Relaxed surfaces of YAs (Fm-3m)

Miller indices refer to the conventional cell with roughly a = 5.8 Å. A slab's termination, or an adsorbate's site, needn't be the most stable one. Unless it was free, the lattice is the bulk crystal's, which may come from another functional.

A (110) slab (16 As and 16 Y atoms), relaxed in r2SCAN:
32
Lattice="5.8248 0 0 0 8.2376 0 0 0 31.7751" pbc="T T F"
As 2.912 0 7.669
Y 0 0 7.909
As 0 2.072 9.695
As 0 6.165 9.695
Y 2.912 1.918 9.77
Y 2.912 6.319 9.77
Y 0 4.119 11.694
As 2.912 4.119 11.69
Y 0 0 11.807
As 2.912 0 11.83
As 0 2.069 13.828
Y 2.912 2.088 13.837
Y 2.912 6.149 13.837
As 0 6.168 13.828
Y 0 0 15.887
As 2.912 0 15.881
Y 0 4.119 15.888
As 2.912 4.119 15.895
As 0 2.05 17.948
Y 2.912 2.031 17.938
As 0 6.188 17.948
Y 2.912 6.207 17.938
As 2.912 4.119 19.945
Y 0 4.119 19.968
Y 0 0 20.081
As 2.912 0 20.086
Y 2.912 2.2 22.005
Y 2.912 6.037 22.005
As 0 2.047 22.08
As 0 6.191 22.08
Y 0 4.119 23.866
As 2.912 4.119 24.106

A (310) slab (30 As and 30 Y atoms), relaxed in r2SCAN:
60
Lattice="5.8248 0 0 0 18.4197 0 0 0 29.1148" pbc="T T F"
As 2.912 0.174 7.583
Y 0 0.286 7.803
As 0 12.081 8.463
As 0 2.889 8.583
Y 2.912 2.79 8.719
Y 2.912 12.192 8.688
As 2.912 5.544 9.492
As 2.912 14.778 9.476
Y 0 14.664 9.609
Y 0 5.513 9.663
As 0 17.502 10.347
Y 2.912 17.524 10.286
As 0 8.247 10.367
Y 2.912 8.166 10.529
Y 0 11.008 11.168
As 2.912 11.017 11.235
As 2.912 1.844 11.381
Y 0 1.855 11.373
As 0 4.59 12.328
Y 2.912 4.585 12.31
As 0 13.806 12.269
Y 2.912 13.837 12.252
Y 0 7.393 13.163
As 2.912 7.364 13.209
Y 0 16.572 13.183
As 2.912 16.588 13.151
As 0 10.151 14.036
Y 2.912 10.151 14.046
As 0 0.917 14.114
Y 2.912 0.916 14.111
Y 0 12.899 15.004
As 2.912 12.898 15.001
Y 0 3.663 15.069
As 2.912 3.664 15.079
As 0 6.45 15.906
Y 2.912 15.663 15.932
Y 2.912 6.422 15.952
As 0 15.646 15.964
As 2.912 0.009 16.846
Y 0 9.23 16.805
As 2.912 9.225 16.787
Y 0 18.398 16.863
As 0 11.97 17.734
Y 2.912 11.96 17.742
As 0 2.798 17.88
Y 2.912 2.807 17.947
Y 0 5.649 18.586
As 2.912 5.568 18.748
Y 0 14.711 18.829
As 2.912 14.732 18.768
Y 2.912 8.301 19.452
Y 2.912 17.571 19.506
As 0 8.271 19.623
As 0 17.457 19.639
Y 0 1.623 20.426
Y 0 11.025 20.396
As 2.912 10.926 20.532
As 2.912 1.733 20.651
Y 2.912 13.529 21.312
As 0 13.641 21.531
